Relaxed crystal structures

LiRe4O12 (I4/mmm), relaxed in r2SCAN:
{"group": "I4/mmm", "cell": {"a": 7.429, "c": 7.419}, "sites": [["Li", "2a", 0, 0, 0], ["Re", "8f", 0.25, 0.25, 0.25], ["O", "8h", 0.2079, 0.2079, 0], ["O", "16n", 0, 0.2515, 0.2862]]}

WReO4 (P21), relaxed in r2SCAN:
{"group": "P2_1", "cell": {"a": 5.528, "b": 4.894, "c": 5.641, "beta": 120.56}, "sites": [["Re", "2a", 0.231, 0.992, 0.764], ["W", "2a", 0.774, 0.0039, 0.7358], ["O", "2a", 0.1116, 0.218, 0.9884], ["O", "2a", 0.8849, 0.7813, 0.5147], ["O", "2a", 0.3907, 0.69, 0.0531], ["O", "2a", 0.6088, 0.3002, 0.452]]}

ReO2 (P21/c), no spin, relaxed in r2SCAN:
{"group": "P2_1/c", "cell": {"a": 7.082, "b": 4.837, "c": 5.606, "beta": 100.93}, "sites": [["Re", "2a", 0, 0, 0], ["Re", "4e", 0.3377, 0.0023, 0.8546], ["O", "4e", 0.1024, 0.7432, 0.2631], ["O", "4e", 0.23, 0.2473, 0.5856], ["O", "4e", 0.4361, 0.7398, 0.1249]]}

WRe3O8 (P2), relaxed in r2SCAN:
{"group": "P2", "cell": {"a": 4.836, "b": 5.667, "c": 4.603, "beta": 89.5}, "sites": [["W", "1a", 0, 0.107, 0], ["Re", "1b", 0, 0.8943, 0.5], ["Re", "1c", 0.5, 0.6079, 0], ["Re", "1d", 0.5, 0.396, 0.5], ["O", "2e", 0.2422, 0.3612, 0.8407], ["O", "2e", 0.2571, 0.1449, 0.3423], ["O", "2e", 0.2462, 0.6431, 0.3437], ["O", "2e", 0.2554, 0.863, 0.8476]]}

GeReO4 (C2/m), relaxed in r2SCAN:
{"group": "C2/m", "cell": {"a": 9.18, "b": 5.663, "c": 4.674, "beta": 91.27}, "sites": [["Re", "4g", 0, 0.7188, 0], ["Ge", "4i", 0.2366, 0, 0.5119], ["O", "8j", 0.1495, 0.2582, 0.3235], ["O", "4i", 0.3718, 0, 0.2047], ["O", "4i", 0.0999, 0, 0.8104]]}

MoRe3O8 (P1), relaxed in r2SCAN:
{"group": "P1", "cell": {"a": 5.558, "b": 4.861, "c": 5.601, "alpha": 90.04, "beta": 120.73, "gamma": 89.97}, "sites": [["Re", "1a", 0.231, 0.992, 0.766], ["Re", "1a", 0.7674, 0.4923, 0.2372], ["Mo", "1a", 0.7696, 0.0031, 0.7363], ["Re", "1a", 0.2298, 0.5029, 0.2656], ["O", "1a", 0.1134, 0.2138, 0.9886], ["O", "1a", 0.8871, 0.7118, 0.0158], ["O", "1a", 0.89, 0.7809, 0.5144], ["O", "1a", 0.1093, 0.2821, 0.4855], ["O", "1a", 0.3911, 0.6917, 0.0549], ["O", "1a", 0.6037, 0.193, 0.9514], ["O", "1a", 0.6062, 0.3077, 0.4479], ["O", "1a", 0.3861, 0.8016, 0.553]]}
